Relaxed structures: Pnma Sr2Si(100) on P-6m2 InSe(0001)

2 cells of Sr2Si(100) on 7 of InSe(0001), with [011] along [5-4-10]; the film is strained by +4.0% and −3.5% in the plane and +0.2% along its normal. The learned potential PET-MAD placed the film on the substrate, for up to three pairs of terminations. DFT then relaxed up to 6 Å on each side of the interface, with the rest of the substrate held and the rest of the film rigid, and the same atoms of each slab alone.

The interface (56 In, 56 Se, 24 Si and 48 Sr atoms), relaxed in r2SCAN+rVV10:
184
Lattice="-2.013 10.4598 0 -8.0519 -6.9732 0 0 0 71.68" pbc="T T F"
Se -8.047 -6.966 7.492
Se -6.034 -3.48 7.492
Se -8.047 0.007 7.492
Se -4.021 0.007 7.492
Se -6.034 3.493 7.492
Se -2.008 3.493 7.492
Se -4.021 6.98 7.492
In -8.047 -4.643 8.764
In -6.034 -1.156 8.764
In -2.008 -1.156 8.764
In -8.047 2.331 8.764
In -4.021 2.331 8.764
In -6.034 5.817 8.764
In -2.008 5.817 8.764
In -8.052 -4.649 11.553
In -6.039 -1.162 11.553
In -2.013 -1.162 11.553
In -8.052 2.324 11.553
In -4.026 2.324 11.553
In -6.039 5.811 11.553
In -2.013 5.811 11.553
Se -6.039 -3.487 12.821
Se -8.052 0 12.821
Se -4.026 0 12.821
Se 0 0 12.821
Se -6.039 3.487 12.821
Se -2.013 3.487 12.821
Se -4.026 6.973 12.821
Se -8.052 -2.324 15.942
Se -4.026 -2.324 15.942
Se -6.039 1.162 15.942
Se -2.013 1.162 15.942
Se -8.052 4.649 15.942
Se -4.026 4.649 15.942
Se -2.013 8.135 15.942
In -6.039 -3.487 17.21
In -8.052 0 17.21
In -4.026 0 17.21
In 0 0 17.21
In -6.039 3.487 17.21
In -2.013 3.487 17.21
In -4.026 6.973 17.21
In -6.039 -3.487 19.998
In -8.052 0 19.998
In -4.026 0 19.998
In 0 0 19.998
In -6.039 3.487 19.998
In -2.013 3.487 19.998
In -4.026 6.973 19.998
Se -8.052 -2.324 21.266
Se -4.026 -2.324 21.266
Se -6.039 1.162 21.266
Se -2.013 1.162 21.266
Se -8.052 4.649 21.266
Se -4.026 4.649 21.266
Se -2.013 8.135 21.266
Se -6.039 -3.487 24.388
Se -8.052 0 24.388
Se -4.026 0 24.388
Se 0 0 24.388
Se -6.039 3.487 24.388
Se -2.013 3.487 24.388
Se -4.026 6.973 24.388
In -8.052 -4.649 25.655
In -6.039 -1.162 25.655
In -2.013 -1.162 25.655
In -8.052 2.324 25.655
In -4.026 2.324 25.655
In -6.039 5.811 25.655
In -2.013 5.811 25.655
In -8.052 -4.649 28.444
In -6.039 -1.162 28.444
In -2.013 -1.162 28.444
In -8.052 2.324 28.444
In -4.026 2.324 28.444
In -6.039 5.811 28.444
In -2.013 5.811 28.444
Se -6.039 -3.487 29.711
Se -8.052 0 29.711
Se -4.026 0 29.711
Se 0 0 29.711
Se -6.039 3.487 29.711
Se -2.013 3.487 29.711
Se -4.026 6.973 29.711
Se -8.052 -2.324 32.833
Se -4.026 -2.324 32.833
Se -6.039 1.162 32.833
Se -2.013 1.162 32.833
Se -8.052 4.649 32.833
Se -4.026 4.649 32.833
Se -2.013 8.135 32.833
In -6.042 -3.475 34.051
In -8.05 0.001 34.093
In -4.025 0.004 34.102
In -6.034 3.483 34.069
In -2.012 3.478 34.118
In -4.037 6.964 34.107
In -2.013 10.453 34.072
In -6.06 -3.374 36.829
In -5.912 3.497 36.844
In -8.011 0.015 36.913
In -4.06 0.063 36.914
In -0.02 0.077 36.856
In -1.998 3.587 36.939
In -4.067 6.958 36.934
Se -7.991 4.682 38.07
Se -2.006 1.204 38.209
Se -2.037 8.181 38.19
Se -8.023 -2.288 38.348
Se -4.031 -2.276 38.274
Se -6.044 1.234 38.271
Se -4.02 4.671 38.339
Sr -5.752 -3.994 40.607
Sr -1.911 -0.91 40.599
Sr -9.292 -0.283 40.995
Sr -5.479 3.137 40.968
Si -4.684 6.507 42.044
Si -8.707 2.933 42.072
Si -3.588 1.204 42.491
Si -7.575 -2.288 42.558
Sr -0.587 1.799 42.979
Sr -4.6 -1.644 43.133
Sr -2.977 4.506 43.928
Sr -6.985 1.023 44.007
Sr -7.099 5.195 44.302
Sr -3.011 8.702 44.312
Sr -7.555 -2.384 45.629
Sr -3.502 1.125 45.599
Si -4.47 -1.847 46.259
Si -0.444 1.639 46.259
Si -5.475 3.379 46.376
Si -1.449 6.866 46.376
Sr -8.546 2.84 47.096
Sr -4.52 6.327 47.096
Sr -6.118 0.043 48.205
Sr -2.092 3.53 48.205
Sr -5.97 -4.206 48.482
Sr -1.944 -0.719 48.482
Sr -5.554 3.456 49.593
Sr -1.528 6.942 49.593
Si -8.622 2.912 50.314
Si -4.596 6.399 50.314
Si -7.614 -2.313 50.429
Si -3.588 1.173 50.429
Sr -4.547 -1.774 51.151
Sr -0.521 1.712 51.151
Sr -6.977 1.02 52.262
Sr -2.951 4.507 52.262
Sr -7.126 5.268 52.537
Sr -3.1 8.755 52.537
Sr -7.539 -2.392 53.645
Sr -3.513 1.095 53.645
Si -4.47 -1.847 54.369
Si -0.444 1.639 54.369
Si -5.475 3.379 54.485
Si -1.449 6.866 54.485
Sr -8.546 2.84 55.205
Sr -4.52 6.327 55.205
Sr -6.118 0.043 56.314
Sr -2.092 3.53 56.314
Sr -5.97 -4.206 56.591
Sr -1.944 -0.719 56.591
Sr -5.554 3.456 57.702
Sr -1.528 6.942 57.702
Si -8.622 2.912 58.423
Si -4.596 6.399 58.423
Si -7.614 -2.313 58.538
Si -3.588 1.173 58.538
Sr -4.552 -1.781 59.195
Sr -0.527 1.705 59.195
Sr -6.987 1.034 60.403
Sr -2.961 4.521 60.403
Sr -7.118 5.248 60.727
Sr -3.092 8.735 60.727
Sr -7.471 -2.473 61.738
Sr -3.445 1.013 61.738
Si -4.532 -1.796 62.325
Si -0.506 1.691 62.325
Si -5.443 3.323 62.842
Si -1.417 6.809 62.842
Sr -8.785 3.102 63.532
Sr -4.759 6.588 63.532
Sr -6.261 0.184 64.089
Sr -2.235 3.67 64.089

The strained slab of Pnma Sr2Si(100) alone (24 Si and 48 Sr atoms), relaxed in r2SCAN+rVV10:
72
Lattice="-2.013 10.4598 0 -8.0519 -6.9732 0 0 0 38.4" pbc="T T F"
Sr -5.855 -4.322 7.509
Sr -1.83 -0.836 7.509
Sr -5.348 3.218 8
Sr -1.321 6.704 8.002
Si -8.688 3.014 8.723
Si -4.662 6.501 8.723
Si -7.577 -2.334 9.287
Si -3.553 1.153 9.287
Sr -4.639 -1.66 9.843
Sr -0.614 1.827 9.842
Sr -7.013 1.081 10.818
Sr -2.991 4.566 10.819
Sr -7.145 5.298 11.213
Sr -3.117 8.785 11.213
Sr -7.571 -2.338 12.39
Sr -3.544 1.148 12.391
Si -4.497 -1.815 13.057
Si -0.47 1.671 13.057
Si -5.501 3.411 13.174
Si -1.475 6.898 13.174
Sr -8.572 2.872 13.894
Sr -4.546 6.359 13.894
Sr -6.144 0.075 15.003
Sr -2.118 3.562 15.003
Sr -5.996 -4.173 15.28
Sr -1.97 -0.687 15.28
Sr -5.58 3.488 16.391
Sr -1.554 6.975 16.391
Si -8.648 2.945 17.112
Si -4.622 6.431 17.112
Si -7.64 -2.281 17.227
Si -3.614 1.205 17.227
Sr -4.573 -1.742 17.949
Sr -0.547 1.744 17.949
Sr -7.003 1.052 19.06
Sr -2.978 4.539 19.06
Sr -7.152 5.3 19.335
Sr -3.126 8.787 19.335
Sr -7.566 -2.36 20.443
Sr -3.539 1.127 20.443
Si -4.497 -1.815 21.167
Si -0.47 1.671 21.167
Si -5.501 3.411 21.283
Si -1.475 6.898 21.283
Sr -8.572 2.872 22.003
Sr -4.546 6.359 22.003
Sr -6.144 0.075 23.112
Sr -2.118 3.562 23.112
Sr -5.996 -4.173 23.39
Sr -1.97 -0.687 23.39
Sr -5.58 3.488 24.5
Sr -1.554 6.975 24.5
Si -8.648 2.945 25.221
Si -4.622 6.431 25.221
Si -7.64 -2.281 25.336
Si -3.614 1.205 25.336
Sr -4.579 -1.749 25.993
Sr -0.553 1.737 25.993
Sr -7.013 1.067 27.201
Sr -2.987 4.553 27.201
Sr -7.144 5.28 27.524
Sr -3.118 8.767 27.524
Sr -7.497 -2.441 28.536
Sr -3.471 1.046 28.536
Si -4.558 -1.764 29.123
Si -0.532 1.723 29.123
Si -5.469 3.355 29.64
Si -1.443 6.841 29.64
Sr -8.811 3.134 30.33
Sr -4.785 6.62 30.33
Sr -6.287 0.216 30.887
Sr -2.261 3.703 30.887
